Relaxed crystal structures

Na2Sr3Pd (Cmmm), relaxed in r2SCAN:
{"group": "Cmmm", "cell": {"a": 6.084, "b": 19.253, "c": 4.309}, "sites": [["Na", "4i", 0, 0.2023, 0], ["Sr", "2a", 0, 0, 0], ["Sr", "4j", 0, 0.3899, 0.5], ["Pd", "2b", 0.5, 0, 0]]}

Sr4Pd3Hg (Pmm2), relaxed in r2SCAN:
{"group": "Pmm2", "cell": {"a": 4.321, "b": 4.623, "c": 11.534}, "sites": [["Sr", "1a", 0, 0, 0], ["Sr", "1b", 0, 0.5, 0.2962], ["Sr", "1c", 0.5, 0, 0.511], ["Sr", "1d", 0.5, 0.5, 0.7723], ["Pd", "1a", 0, 0, 0.7167], ["Pd", "1b", 0, 0.5, 0.5718], ["Pd", "1c", 0.5, 0, 0.2178], ["Hg", "1d", 0.5, 0.5, 0.0767]]}

Sr3PdP4 (Immm), relaxed in r2SCAN:
{"group": "Immm", "cell": {"a": 4.671, "b": 5.521, "c": 15.27}, "sites": [["Sr", "2a", 0, 0, 0], ["Sr", "4j", 0.5, 0, 0.31], ["Pd", "2c", 0.5, 0.5, 0], ["P", "8l", 0, 0.2968, 0.3818]]}

Sr2PdPt2 (Immm), relaxed in r2SCAN:
{"group": "Immm", "cell": {"a": 4.644, "b": 5.516, "c": 9.047}, "sites": [["Sr", "4i", 0, 0, 0.3044], ["Pd", "2b", 0, 0.5, 0.5], ["Pt", "4g", 0, 0.2559, 0]]}

Sr2PdIn3 (P3m1), relaxed in r2SCAN:
{"group": "P3m1", "cell": {"a": 4.822, "c": 8.635}, "sites": [["Sr", "1a", 0, 0, 0.26], ["Sr", "1a", 0, 0, 0.7292], ["Pd", "1b", "1/3", "2/3", 0.4864], ["In", "1b", "1/3", "2/3", 0.0136], ["In", "1c", "2/3", "1/3", 0.5006], ["In", "1c", "2/3", "1/3", 0.9719]]}

Sr2PdSn3 (P3m1), no spin, relaxed in r2SCAN:
{"group": "P3m1", "cell": {"a": 4.602, "c": 9.966}, "sites": [["Sr", "1a", 0, 0, 0.26], ["Sr", "1a", 0, 0, 0.6976], ["Pd", "1b", "1/3", "2/3", 0.4796], ["Sn", "1b", "1/3", "2/3", 0.0378], ["Sn", "1c", "2/3", "1/3", 0.4791], ["Sn", "1c", "2/3", "1/3", 0.9194]]}

Sr2PdCd3 (Cm), relaxed in r2SCAN:
{"group": "Cm", "cell": {"a": 11.308, "b": 4.902, "c": 7.861, "beta": 131.91}, "sites": [["Sr", "2a", 0, 0, 0], ["Sr", "2a", 0.1082, 0, 0.607], ["Pd", "2a", 0.3918, 0, 0.5893], ["Cd", "2a", 0.3858, 0, 0.2186], ["Cd", "2a", 0.7017, 0, 1.003], ["Cd", "2a", 0.7285, 0, 0.4158]]}
